Relaxed structures from a DFT study of F on Se's site in free-standing monolayer 1T-ZrSe2

They can include metastable forms and reference structures, such as a clean host or a free molecule. Learned potentials proposed many of the starting structures, and made any amorphous part.

A slab (FSe71Zr36, charge +2, net moment 1 μB), relaxed in r2SCAN+rVV10:
108
Lattice="22.7573 0 0 -11.3786 19.7084 0 0 0 19" pbc="T T F"
Se 1.946 1.066 7.793
Se 20.81 1.067 7.796
Se -0.001 4.436 7.797
Se 3.818 4.394 7.908
Se 18.935 4.396 7.909
Se 11.378 17.494 7.908
Se 5.731 1.113 7.961
Se 9.492 1.105 8.032
Se 13.265 1.106 8.033
Se 17.025 1.113 7.964
Se 7.591 4.389 8.028
Se 15.167 4.39 8.032
Se -1.933 7.692 7.964
Se 1.93 7.692 7.961
Se 5.7 7.663 8.027
Se 17.057 7.662 8.032
Se 7.595 10.944 8.049
Se -3.807 10.953 8.032
Se -0.001 10.96 8.014
Se 3.806 10.953 8.03
Se -5.693 14.22 8.03
Se -1.898 14.234 8.035
Se 1.897 14.234 8.035
Se 5.692 14.222 8.03
Se 9.488 14.226 8.025
Se 13.269 14.226 8.026
Se -7.579 17.475 7.96
Se -3.784 17.514 8.013
Se 0 17.52 8.036
Se 3.783 17.514 8.014
Se 7.578 17.476 7.96
Se 11.38 4.391 8.053
Se 9.487 7.667 8.067
Se 13.271 7.666 8.07
Se 11.379 10.943 8.066
Se 15.163 10.943 8.052
Zr 1.927 3.303 9.299
Zr 20.823 3.305 9.297
Zr 11.379 19.68 9.306
Zr 3.786 0.005 9.433
Zr 18.969 0.005 9.436
Zr 0 6.565 9.436
Zr 11.378 -0.001 9.602
Zr 5.701 3.273 9.564
Zr 9.485 3.284 9.608
Zr 13.269 3.284 9.61
Zr 17.051 3.273 9.568
Zr -3.79 6.59 9.568
Zr 3.79 6.587 9.563
Zr 7.582 6.568 9.618
Zr 11.379 6.572 9.642
Zr 15.175 6.569 9.625
Zr -5.692 9.86 9.608
Zr -1.89 9.858 9.573
Zr 1.889 9.857 9.572
Zr 5.691 9.859 9.605
Zr 9.483 9.854 9.638
Zr 13.272 9.855 9.64
Zr -7.584 13.138 9.606
Zr -3.792 13.141 9.602
Zr 0 13.142 9.601
Zr 3.792 13.14 9.602
Zr 7.584 13.138 9.604
Zr 11.378 13.144 9.615
Zr -9.469 16.421 9.559
Zr -5.685 16.43 9.571
Zr -1.895 16.423 9.6
Zr 1.894 16.423 9.601
Zr 5.684 16.429 9.572
Zr 9.467 16.422 9.559
Zr -3.795 19.7 9.572
Zr 3.793 19.7 9.574
F 0.002 2.185 10.072
Se 3.661 2.203 11.003
Se 19.097 2.204 11.004
Se -1.844 5.353 11.003
Se 1.844 5.355 11.003
Se -9.559 18.72 11.004
Se 9.559 18.718 11.004
Se 7.546 2.187 11.147
Se 5.648 5.452 11.135
Se 17.109 5.451 11.14
Se -3.771 8.729 11.149
Se 0 8.694 11.093
Se 3.771 8.727 11.145
Se -7.604 15.365 11.144
Se 7.604 15.364 11.144
Se 11.378 15.376 11.133
Se -5.747 18.646 11.091
Se 5.746 18.646 11.093
Se 11.377 2.19 11.176
Se 15.21 2.186 11.15
Se 9.468 5.465 11.187
Se 13.286 5.465 11.19
Se 7.57 8.755 11.185
Se 11.377 8.761 11.207
Se 15.186 8.756 11.189
Se -5.69 12.046 11.174
Se -1.896 12.028 11.158
Se 1.895 12.028 11.157
Se 5.69 12.045 11.172
Se 9.479 12.061 11.184
Se 13.277 12.062 11.185
Se -3.808 15.339 11.157
Se -0.001 15.33 11.168
Se 3.807 15.338 11.157
Se -1.913 18.621 11.158
Se 1.911 18.621 11.159

A slab (FSe71Zr36, charge +1), relaxed in r2SCAN+rVV10:
108
Lattice="22.7573 0 0 -11.3786 19.7084 0 0 0 19" pbc="T T F"
Se 1.947 1.064 7.787
Se 20.812 1.065 7.789
Se 0.001 4.437 7.787
Se 3.821 4.395 7.907
Se 18.936 4.397 7.906
Se 11.38 17.485 7.906
Se 5.73 1.116 7.958
Se 9.491 1.109 8.026
Se 13.268 1.109 8.027
Se 17.029 1.115 7.959
Se 7.59 4.393 8.033
Se 15.17 4.392 8.034
Se -1.934 7.688 7.959
Se 1.935 7.689 7.959
Se 5.703 7.66 8.033
Se 17.056 7.66 8.034
Se -3.809 10.949 8.027
Se 3.811 10.95 8.028
Se 0.001 10.956 8.005
Se -5.698 14.219 8.027
Se -1.898 14.232 8.024
Se 1.9 14.232 8.025
Se 5.698 14.22 8.028
Se 9.493 14.225 8.035
Se 13.265 14.225 8.035
Se -7.584 17.473 7.959
Se -3.786 17.515 8.004
Se 0.001 17.52 8.024
Se 3.788 17.514 8.005
Se 7.585 17.473 7.96
Se 11.38 4.394 8.055
Se 9.488 7.668 8.077
Se 13.271 7.667 8.078
Se 7.599 10.942 8.056
Se 11.38 10.944 8.078
Se 15.16 10.942 8.056
Zr 1.928 3.303 9.29
Zr 20.824 3.308 9.287
Zr 11.381 19.671 9.289
Zr 3.79 0.003 9.427
Zr 18.97 0.006 9.429
Zr 0 6.564 9.428
Zr 5.703 3.272 9.565
Zr 9.486 3.284 9.605
Zr 13.268 3.284 9.606
Zr 17.05 3.273 9.567
Zr -3.79 6.591 9.567
Zr 3.79 6.588 9.565
Zr 7.583 6.568 9.627
Zr 11.379 6.573 9.647
Zr 15.173 6.57 9.63
Zr -5.692 9.861 9.606
Zr -1.887 9.858 9.563
Zr 1.89 9.857 9.564
Zr 5.692 9.859 9.607
Zr 9.484 9.853 9.648
Zr 13.272 9.855 9.649
Zr -7.582 13.137 9.608
Zr -3.79 13.14 9.59
Zr 0.002 13.141 9.588
Zr 3.793 13.14 9.592
Zr 7.584 13.137 9.608
Zr 11.378 13.143 9.63
Zr -9.465 16.418 9.566
Zr -5.681 16.429 9.563
Zr -1.893 16.422 9.586
Zr 1.895 16.422 9.588
Zr 5.684 16.429 9.566
Zr 9.464 16.421 9.566
Zr -3.792 19.698 9.563
Zr 0.002 19.706 9.588
Zr 3.795 19.698 9.563
F 0.004 2.19 10.06
Se 3.656 2.201 10.997
Se 19.103 2.201 10.997
Se -1.838 5.349 10.997
Se 1.839 5.35 10.997
Se -9.561 18.726 10.997
Se 9.562 18.725 10.998
Se 7.546 2.183 11.142
Se 15.213 2.182 11.143
Se 5.646 5.449 11.137
Se 17.113 5.448 11.137
Se -3.765 8.728 11.144
Se 0.001 8.694 11.083
Se 3.767 8.728 11.143
Se -1.893 12.029 11.145
Se 1.894 12.029 11.146
Se -3.804 15.339 11.144
Se 3.805 15.339 11.146
Se -7.599 15.367 11.144
Se 7.601 15.367 11.145
Se 11.38 15.38 11.139
Se -5.745 18.646 11.082
Se -1.91 18.619 11.144
Se 1.911 18.619 11.145
Se 5.746 18.646 11.084
Se 11.38 2.184 11.168
Se 9.47 5.46 11.189
Se 13.288 5.46 11.19
Se 7.568 8.756 11.19
Se 11.379 8.759 11.213
Se 15.191 8.756 11.191
Se -5.684 12.046 11.169
Se 5.686 12.046 11.17
Se 9.476 12.062 11.191
Se 13.282 12.062 11.191
Se 0 15.329 11.153

A slab (FSe71Zr36, net moment 1 μB), relaxed in r2SCAN+rVV10:
108
Lattice="22.7573 0 0 -11.3786 19.7084 0 0 0 19" pbc="T T F"
Se 1.945 1.067 7.792
Se 20.814 1.067 7.79
Se 0.001 4.436 7.79
Se 3.82 4.396 7.909
Se 18.938 4.396 7.91
Se 11.379 17.488 7.911
Se 5.726 1.115 7.957
Se 9.488 1.11 8.025
Se 13.267 1.108 8.021
Se 17.028 1.115 7.96
Se 7.587 4.392 8.028
Se 15.17 4.392 8.028
Se -1.933 7.69 7.961
Se 1.935 7.688 7.958
Se 5.7 7.66 8.034
Se 17.057 7.66 8.029
Se 3.809 10.949 8.022
Se -3.809 10.95 8.022
Se 0 10.958 8.005
Se -5.699 14.221 8.027
Se -1.898 14.233 8.018
Se 1.898 14.233 8.024
Se 5.698 14.22 8.023
Se 9.491 14.226 8.034
Se 13.266 14.227 8.03
Se -7.585 17.477 7.959
Se -3.788 17.516 8.004
Se 0 17.52 8.017
Se 3.786 17.515 8.004
Se 7.586 17.475 7.958
Se 11.378 4.394 8.054
Se 9.487 7.667 8.07
Se 13.27 7.668 8.075
Se 7.596 10.943 8.055
Se 11.379 10.945 8.071
Se 15.16 10.944 8.055
Zr 1.931 3.302 9.295
Zr 20.826 3.306 9.295
Zr 11.383 19.673 9.297
Zr 3.792 0.001 9.437
Zr 18.969 0.003 9.432
Zr 0.001 6.566 9.433
Zr 5.706 3.273 9.566
Zr 9.487 3.283 9.606
Zr 13.268 3.282 9.604
Zr 17.048 3.273 9.565
Zr -3.791 6.592 9.567
Zr 3.791 6.587 9.568
Zr 7.584 6.569 9.626
Zr 11.379 6.572 9.645
Zr 15.173 6.569 9.628
Zr -5.691 9.862 9.605
Zr -1.886 9.859 9.563
Zr 1.891 9.858 9.565
Zr 5.691 9.859 9.607
Zr 9.484 9.853 9.644
Zr 13.273 9.854 9.645
Zr -7.581 13.137 9.609
Zr -3.789 13.141 9.59
Zr 0.002 13.142 9.587
Zr 3.792 13.14 9.591
Zr 7.584 13.137 9.607
Zr 11.378 13.141 9.626
Zr -9.467 16.415 9.566
Zr -5.681 16.428 9.564
Zr -1.893 16.422 9.586
Zr 1.895 16.421 9.586
Zr 5.684 16.428 9.566
Zr 9.468 16.42 9.568
Zr -3.791 19.698 9.562
Zr 0.001 19.704 9.587
Zr 3.794 19.697 9.562
F 0.003 2.19 10.069
Se 3.657 2.204 11.006
Se 19.101 2.2 11.004
Se -1.837 5.352 11.004
Se 1.843 5.35 11.001
Se -9.562 18.726 11.007
Se 9.564 18.722 11.001
Se 7.55 2.181 11.143
Se 15.214 2.181 11.142
Se 5.649 5.449 11.144
Se 17.113 5.448 11.137
Se -3.764 8.727 11.144
Se 0.002 8.696 11.09
Se 3.771 8.728 11.145
Se -1.891 12.029 11.145
Se -7.596 15.364 11.145
Se 7.602 15.363 11.145
Se 11.381 15.376 11.146
Se -5.741 18.643 11.087
Se -1.909 18.618 11.149
Se 1.913 18.617 11.144
Se 5.745 18.644 11.089
Se 11.381 2.183 11.172
Se 9.472 5.459 11.188
Se 13.288 5.459 11.192
Se 7.57 8.755 11.193
Se 11.381 8.758 11.21
Se 15.191 8.755 11.193
Se -5.682 12.046 11.174
Se 1.895 12.029 11.151
Se 5.687 12.045 11.169
Se 9.478 12.06 11.193
Se 13.283 12.06 11.189
Se -3.802 15.338 11.15
Se 0.003 15.328 11.152
Se 3.806 15.338 11.151

A slab (FSe71Zr36, charge +1), relaxed in HSE06:
108
Lattice="22.7534 0 0 -11.3767 19.705 0 0 0 19" pbc="T T F"
Se 1.948 1.061 7.794
Se 20.806 1.063 7.799
Se -0.001 4.434 7.794
Se 3.819 4.392 7.906
Se 18.93 4.395 7.909
Se 11.376 17.487 7.914
Se 5.728 1.114 7.96
Se 9.49 1.108 8.027
Se 13.266 1.109 8.03
Se 17.026 1.114 7.967
Se 7.588 4.391 8.031
Se 15.167 4.391 8.037
Se -1.935 7.686 7.959
Se 1.933 7.686 7.957
Se 5.702 7.658 8.03
Se 17.052 7.657 8.033
Se -3.809 10.947 8.023
Se 3.81 10.948 8.024
Se 0 10.955 8.001
Se -5.697 14.217 8.024
Se -1.898 14.231 8.02
Se 1.9 14.231 8.023
Se 5.698 14.219 8.029
Se 9.491 14.224 8.036
Se 13.262 14.224 8.034
Se -7.583 17.471 7.961
Se -3.786 17.512 8.003
Se 0.002 17.518 8.024
Se 3.788 17.512 8.009
Se 7.583 17.472 7.967
Se 11.379 4.393 8.056
Se 9.487 7.666 8.076
Se 13.269 7.665 8.077
Se 7.598 10.942 8.054
Se 11.377 10.943 8.077
Se 15.156 10.94 8.053
Zr 1.933 3.304 9.291
Zr 20.813 3.309 9.289
Zr 11.379 19.667 9.302
Zr 3.79 0.002 9.43
Zr 18.966 0.004 9.437
Zr 0.001 6.563 9.427
Zr 5.705 3.271 9.56
Zr 9.485 3.283 9.602
Zr 13.266 3.283 9.606
Zr 17.044 3.273 9.568
Zr -3.791 6.592 9.564
Zr 3.791 6.589 9.558
Zr 7.583 6.567 9.622
Zr 11.377 6.572 9.644
Zr 15.17 6.569 9.628
Zr -5.691 9.859 9.6
Zr -1.887 9.857 9.557
Zr 1.888 9.856 9.556
Zr 5.691 9.858 9.6
Zr 9.483 9.851 9.642
Zr 13.27 9.852 9.643
Zr -7.581 13.133 9.602
Zr -3.79 13.138 9.582
Zr 0.001 13.139 9.58
Zr 3.791 13.138 9.585
Zr 7.582 13.133 9.604
Zr 11.376 13.14 9.626
Zr -9.462 16.413 9.563
Zr -5.68 16.426 9.56
Zr -1.893 16.419 9.581
Zr 1.894 16.419 9.585
Zr 5.681 16.426 9.567
Zr 9.462 16.415 9.567
Zr -3.791 19.694 9.56
Zr 0.001 19.702 9.587
Zr 3.793 19.694 9.567
F 0.006 2.182 10.06
Se 3.661 2.203 10.993
Se 19.096 2.205 10.998
Se -1.841 5.351 10.993
Se 1.842 5.351 10.992
Se -9.556 18.718 10.998
Se 9.559 18.719 11.002
Se 7.545 2.182 11.136
Se 15.207 2.183 11.143
Se 5.645 5.449 11.128
Se 17.108 5.45 11.134
Se -3.765 8.729 11.136
Se 0 8.695 11.075
Se 3.766 8.726 11.133
Se -1.893 12.027 11.134
Se 1.893 12.026 11.135
Se -3.803 15.334 11.136
Se -0.001 15.325 11.145
Se 3.803 15.333 11.141
Se -7.597 15.363 11.137
Se 7.599 15.362 11.142
Se 11.379 15.375 11.134
Se -5.741 18.64 11.078
Se -1.91 18.614 11.138
Se 1.908 18.614 11.141
Se 5.743 18.641 11.085
Se 11.376 2.184 11.163
Se 9.468 5.459 11.182
Se 13.284 5.46 11.185
Se 7.566 8.754 11.181
Se 11.377 8.758 11.206
Se 15.188 8.756 11.183
Se -5.683 12.045 11.16
Se 5.683 12.043 11.161
Se 9.475 12.059 11.184
Se 13.28 12.059 11.183

A slab (FSe71Zr36, net moment 1 μB), relaxed in HSE06:
108
Lattice="22.7534 0 0 -11.3767 19.705 0 0 0 19" pbc="T T F"
Se 1.947 1.065 7.808
Se 20.809 1.065 7.8
Se 0.002 4.434 7.803
Se 3.817 4.393 7.917
Se 18.933 4.395 7.911
Se 11.377 17.493 7.918
Se 5.726 1.114 7.964
Se 9.486 1.108 8.029
Se 13.264 1.108 8.022
Se 17.025 1.115 7.965
Se 7.585 4.39 8.029
Se 15.166 4.391 8.027
Se -1.932 7.687 7.967
Se 1.933 7.685 7.962
Se 5.697 7.658 8.034
Se 17.054 7.659 8.027
Se -3.807 10.948 8.024
Se 3.807 10.947 8.024
Se -0.001 10.956 8.009
Se -5.696 14.22 8.029
Se -1.897 14.231 8.021
Se 1.896 14.231 8.027
Se 5.695 14.219 8.022
Se 9.489 14.227 8.032
Se 13.263 14.227 8.027
Se -7.582 17.476 7.964
Se -3.787 17.513 8.009
Se 0 17.517 8.021
Se 3.784 17.512 8.008
Se 7.583 17.473 7.96
Se 11.375 4.392 8.052
Se 9.484 7.665 8.066
Se 13.267 7.666 8.071
Se 7.593 10.942 8.052
Se 11.377 10.944 8.066
Se 15.157 10.943 8.052
Zr 1.935 3.303 9.307
Zr 20.814 3.308 9.297
Zr 11.38 19.669 9.313
Zr 3.793 0.001 9.446
Zr 18.964 0.001 9.437
Zr 0.003 6.566 9.439
Zr 5.708 3.271 9.568
Zr 9.486 3.283 9.603
Zr 13.264 3.282 9.601
Zr 17.042 3.273 9.563
Zr -3.793 6.593 9.565
Zr 3.792 6.588 9.568
Zr 7.583 6.567 9.622
Zr 11.376 6.572 9.638
Zr 15.169 6.569 9.622
Zr -5.691 9.861 9.601
Zr -1.887 9.858 9.564
Zr 1.889 9.858 9.565
Zr 5.691 9.858 9.603
Zr 9.482 9.852 9.637
Zr 13.27 9.853 9.637
Zr -7.58 13.134 9.603
Zr -3.788 13.139 9.589
Zr 0.001 13.14 9.588
Zr 3.791 13.138 9.589
Zr 7.582 13.134 9.602
Zr 11.376 13.139 9.621
Zr -9.462 16.411 9.565
Zr -5.679 16.425 9.565
Zr -1.893 16.419 9.588
Zr 1.894 16.418 9.587
Zr 5.681 16.425 9.564
Zr 9.464 16.415 9.564
Zr -3.79 19.694 9.565
Zr 0.001 19.7 9.588
Zr 3.792 19.694 9.562
F 0.003 2.18 10.074
Se 3.663 2.203 11.011
Se 19.093 2.203 11.002
Se -1.842 5.351 11.002
Se 1.845 5.353 11.004
Se -9.557 18.716 11.012
Se 9.557 18.715 11.004
Se 7.551 2.182 11.141
Se 15.208 2.182 11.138
Se 5.65 5.449 11.14
Se 17.107 5.449 11.131
Se -3.766 8.727 11.139
Se 0.001 8.696 11.09
Se 3.771 8.727 11.141
Se -1.891 12.026 11.142
Se 1.896 12.027 11.148
Se -3.802 15.334 11.148
Se 3.805 15.334 11.147
Se -7.596 15.36 11.14
Se 7.601 15.36 11.139
Se 11.378 15.373 11.138
Se -5.736 18.638 11.088
Se -1.908 18.615 11.149
Se 1.912 18.614 11.141
Se 5.741 18.64 11.088
Se 11.378 2.184 11.168
Se 9.472 5.459 11.18
Se 13.285 5.46 11.184
Se 7.569 8.754 11.185
Se 11.379 8.757 11.2
Se 15.186 8.754 11.184
Se -5.684 12.043 11.168
Se 5.687 12.043 11.162
Se 9.476 12.058 11.185
Se 13.28 12.057 11.179
Se 0.003 15.325 11.15

A slab (FSe71Zr36, charge -1), relaxed in r2SCAN+rVV10:
108
Lattice="22.7573 0 0 -11.3786 19.7084 0 0 0 19" pbc="T T F"
Se 1.943 1.069 7.793
Se 20.817 1.068 7.793
Se 0.002 4.434 7.796
Se 3.819 4.398 7.907
Se 18.942 4.396 7.914
Se 11.379 17.491 7.911
Se 5.725 1.115 7.951
Se 9.49 1.109 8.014
Se 13.269 1.109 8.015
Se 17.033 1.115 7.958
Se 7.588 4.394 8.018
Se 11.38 4.394 8.043
Se 15.172 4.393 8.023
Se -1.931 7.688 7.965
Se 1.931 7.688 7.96
Se 5.699 7.662 8.026
Se 17.061 7.661 8.028
Se -3.806 10.949 8.021
Se 3.808 10.95 8.021
Se 7.597 10.945 8.049
Se 15.162 10.944 8.049
Se 0 10.956 8.005
Se -5.697 14.221 8.02
Se -1.897 14.232 8.016
Se 1.899 14.232 8.019
Se 5.698 14.221 8.02
Se 9.492 14.229 8.028
Se 13.266 14.229 8.025
Se -7.585 17.479 7.954
Se -3.787 17.515 7.997
Se 0.001 17.52 8.012
Se 3.788 17.515 8
Se 7.586 17.478 7.956
Se 9.487 7.669 8.062
Se 13.272 7.669 8.066
Se 11.379 10.947 8.064
Zr 1.936 3.302 9.299
Zr 20.828 3.301 9.303
Zr 11.381 19.671 9.304
Zr 3.792 0 9.438
Zr 18.968 0.002 9.438
Zr 0.001 6.563 9.443
Zr 5.711 3.272 9.559
Zr 9.489 3.283 9.597
Zr 13.269 3.282 9.601
Zr 17.048 3.274 9.564
Zr -3.792 6.589 9.571
Zr 3.794 6.588 9.566
Zr 7.586 6.569 9.62
Zr 11.38 6.572 9.636
Zr 15.173 6.569 9.623
Zr -5.691 9.861 9.607
Zr -1.887 9.857 9.567
Zr 1.89 9.857 9.567
Zr 5.692 9.86 9.605
Zr 9.485 9.853 9.64
Zr 13.273 9.853 9.64
Zr -7.582 13.136 9.604
Zr -3.789 13.14 9.588
Zr 0.001 13.141 9.587
Zr 3.791 13.14 9.59
Zr 7.583 13.136 9.605
Zr 11.379 13.14 9.624
Zr -9.464 16.414 9.565
Zr -5.681 16.427 9.56
Zr -1.893 16.421 9.583
Zr 1.896 16.421 9.584
Zr 5.685 16.427 9.563
Zr 9.468 16.416 9.566
Zr -3.791 19.698 9.556
Zr 0.001 19.704 9.581
Zr 3.793 19.698 9.559
F 0.002 2.184 10.081
Se 3.661 2.2 11.007
Se 19.099 2.199 11.009
Se -1.839 5.347 11.011
Se 1.846 5.348 11.008
Se -9.559 18.722 11.01
Se 9.563 18.719 11.009
Se 7.55 2.179 11.139
Se 15.209 2.179 11.143
Se 5.651 5.445 11.141
Se 17.107 5.447 11.143
Se -3.767 8.727 11.15
Se 0.002 8.695 11.098
Se 3.772 8.725 11.147
Se -1.892 12.028 11.15
Se -3.804 15.337 11.149
Se -7.597 15.362 11.145
Se 7.601 15.361 11.146
Se 11.381 15.373 11.147
Se -5.738 18.64 11.088
Se -1.91 18.616 11.145
Se 1.911 18.615 11.144
Se 5.742 18.641 11.091
Se 11.377 2.18 11.168
Se 9.472 5.456 11.184
Se 13.285 5.457 11.188
Se 7.571 8.751 11.191
Se 11.38 8.754 11.207
Se 15.188 8.753 11.192
Se -5.685 12.045 11.174
Se 1.895 12.027 11.153
Se 5.687 12.043 11.172
Se 9.478 12.057 11.192
Se 13.282 12.057 11.189
Se 0.001 15.327 11.152
Se 3.805 15.336 11.151

A slab (FSe71Zr36, charge -2, net moment 1 μB), relaxed in r2SCAN+rVV10:
108
Lattice="22.7573 0 0 -11.3786 19.7084 0 0 0 19" pbc="T T F"
Se 1.943 1.069 7.794
Se 20.817 1.068 7.794
Se 0.002 4.431 7.795
Se 3.817 4.392 7.904
Se 18.94 4.394 7.906
Se 11.38 17.493 7.906
Se 5.727 1.11 7.953
Se 9.491 1.106 8.016
Se 13.268 1.106 8.017
Se 17.033 1.112 7.955
Se 7.588 4.389 8.018
Se 11.379 4.39 8.038
Se 15.171 4.389 8.019
Se -1.928 7.687 7.955
Se 1.929 7.687 7.954
Se 5.699 7.66 8.018
Se 17.059 7.66 8.019
Se -3.806 10.95 8.016
Se 3.807 10.95 8.016
Se 7.595 10.943 8.037
Se 15.163 10.943 8.037
Se 0.001 10.957 7.997
Se -5.694 14.221 8.016
Se -1.897 14.233 8.015
Se 1.898 14.233 8.016
Se 5.696 14.221 8.017
Se 9.491 14.227 8.018
Se 13.268 14.226 8.017
Se -7.58 17.478 7.953
Se -3.785 17.514 7.998
Se 0.001 17.519 8.016
Se 3.787 17.514 7.998
Se 7.583 17.479 7.954
Se 9.486 7.666 8.055
Se 13.273 7.666 8.056
Se 11.379 10.945 8.055
Zr 1.933 3.304 9.305
Zr 20.826 3.304 9.303
Zr 11.38 19.67 9.308
Zr 3.792 0 9.441
Zr 18.968 0.001 9.442
Zr 0.001 6.566 9.443
Zr 5.71 3.273 9.56
Zr 9.49 3.284 9.6
Zr 13.269 3.284 9.601
Zr 17.049 3.274 9.563
Zr -3.793 6.592 9.563
Zr 3.794 6.591 9.56
Zr 7.585 6.568 9.617
Zr 11.379 6.572 9.632
Zr 15.173 6.569 9.617
Zr -5.692 9.86 9.6
Zr -1.889 9.858 9.562
Zr 1.891 9.858 9.562
Zr 5.693 9.859 9.6
Zr 9.486 9.852 9.631
Zr 13.273 9.852 9.631
Zr -7.581 13.133 9.601
Zr -3.79 13.14 9.587
Zr 0.001 13.141 9.587
Zr 3.791 13.14 9.587
Zr 7.583 13.133 9.601
Zr 11.379 13.14 9.616
Zr -9.463 16.412 9.559
Zr -5.681 16.426 9.563
Zr -1.893 16.421 9.587
Zr 1.895 16.421 9.587
Zr 5.684 16.427 9.563
Zr 9.465 16.412 9.56
Zr -3.791 19.699 9.562
Zr 0.001 19.705 9.587
Zr 3.793 19.7 9.563
F -0.001 2.187 10.088
Se 3.663 2.202 11.01
Se 19.099 2.203 11.011
Se -1.841 5.352 11.011
Se 1.843 5.352 11.011
Se -9.557 18.719 11.011
Se 9.561 18.72 11.011
Se 7.549 2.184 11.148
Se 15.209 2.184 11.149
Se 5.651 5.451 11.14
Se 17.107 5.452 11.142
Se -3.769 8.729 11.149
Se 0.001 8.698 11.095
Se 3.771 8.728 11.148
Se -7.6 15.363 11.148
Se 7.603 15.363 11.148
Se 11.38 15.373 11.14
Se -5.74 18.643 11.094
Se 5.743 18.643 11.095
Se 11.379 2.184 11.172
Se 9.471 5.462 11.187
Se 13.286 5.463 11.187
Se 7.571 8.754 11.186
Se 11.379 8.759 11.206
Se 15.187 8.755 11.186
Se -5.684 12.045 11.172
Se -1.893 12.028 11.152
Se 1.896 12.028 11.152
Se 5.686 12.045 11.172
Se 9.479 12.058 11.187
Se 13.28 12.058 11.186
Se -3.804 15.337 11.153
Se 0.001 15.328 11.16
Se 3.806 15.337 11.152
Se -1.91 18.618 11.153
Se 1.912 18.618 11.152

A slab (FSe71Zr36, charge +1), relaxed in rev-vdW-DF2:
108
Lattice="22.6628 0 0 -11.3314 19.6266 0 0 0 19" pbc="T T F"
Se 1.938 1.06 7.758
Se 20.724 1.06 7.758
Se 0 4.419 7.757
Se 5.712 1.117 7.928
Se 16.951 1.116 7.93
Se 3.812 4.382 7.882
Se 18.849 4.382 7.881
Se -1.935 7.659 7.929
Se 1.935 7.659 7.929
Se -7.555 17.391 7.929
Se 7.555 17.392 7.93
Se 11.331 17.403 7.881
Se 9.453 1.109 8.001
Se 13.211 1.109 8.001
Se 7.56 4.381 8.016
Se 11.332 4.382 8.038
Se 15.104 4.38 8.016
Se 5.686 7.628 8.016
Se 16.977 7.628 8.017
Se -3.798 10.902 8.002
Se 0 10.91 7.974
Se 3.799 10.902 8.001
Se 7.572 10.894 8.04
Se 15.091 10.893 8.04
Se -5.677 14.156 8.002
Se -1.891 14.173 7.995
Se 1.891 14.173 7.995
Se 5.678 14.157 8.002
Se 9.458 14.16 8.018
Se 13.206 14.16 8.018
Se -3.771 17.442 7.974
Se 0.001 17.448 7.994
Se 3.772 17.442 7.975
Se 9.45 7.637 8.07
Se 13.214 7.636 8.07
Se 11.332 10.896 8.071
Zr 1.931 3.297 9.283
Zr 20.731 3.297 9.28
Zr 11.333 19.574 9.282
Zr 3.771 0.004 9.4
Zr 18.893 0.006 9.402
Zr 0.001 6.534 9.401
Zr 5.686 3.257 9.563
Zr 9.45 3.269 9.603
Zr 13.213 3.269 9.604
Zr 16.976 3.259 9.564
Zr 7.553 6.541 9.639
Zr 15.11 6.542 9.64
Zr -3.775 6.566 9.564
Zr 3.777 6.566 9.564
Zr -5.667 9.82 9.605
Zr -1.878 9.817 9.553
Zr 1.878 9.817 9.553
Zr 5.668 9.82 9.604
Zr -7.549 13.08 9.606
Zr -3.774 13.086 9.579
Zr 0 13.087 9.576
Zr 3.775 13.086 9.579
Zr 7.55 13.08 9.605
Zr 11.331 13.087 9.641
Zr -9.422 16.344 9.564
Zr 9.421 16.346 9.565
Zr -5.657 16.363 9.553
Zr -1.886 16.353 9.576
Zr 1.886 16.354 9.576
Zr 5.657 16.363 9.554
Zr -3.778 19.614 9.553
Zr 0.001 19.623 9.578
Zr 3.78 19.614 9.554
Zr 11.332 6.546 9.658
Zr 9.446 9.811 9.659
Zr 13.217 9.812 9.659
F 0 2.183 10.059
Se 3.641 2.187 11.004
Se 19.023 2.188 11.004
Se -1.828 5.329 11.003
Se 1.827 5.33 11.004
Se 9.518 18.65 11.005
Se -9.518 18.65 11.004
Se 0 8.654 11.086
Se -5.725 18.57 11.085
Se 5.725 18.57 11.087
Se 7.514 2.169 11.156
Se 11.332 2.17 11.182
Se 15.149 2.169 11.157
Se 5.619 5.424 11.155
Se 9.43 5.431 11.213
Se 13.233 5.432 11.214
Se 17.045 5.424 11.156
Se -3.746 8.693 11.157
Se 3.747 8.693 11.157
Se 7.531 8.721 11.214
Se 11.332 8.722 11.243
Se 15.132 8.721 11.215
Se -5.657 11.998 11.184
Se -1.885 11.979 11.152
Se 1.885 11.979 11.152
Se 5.657 11.998 11.183
Se 9.432 12.015 11.215
Se 13.231 12.014 11.215
Se -7.564 15.306 11.158
Se -3.788 15.275 11.152
Se 0 15.265 11.159
Se 3.788 15.275 11.152
Se 7.564 15.306 11.158
Se 11.332 15.32 11.158
Se -1.903 18.54 11.151
Se 1.903 18.54 11.152
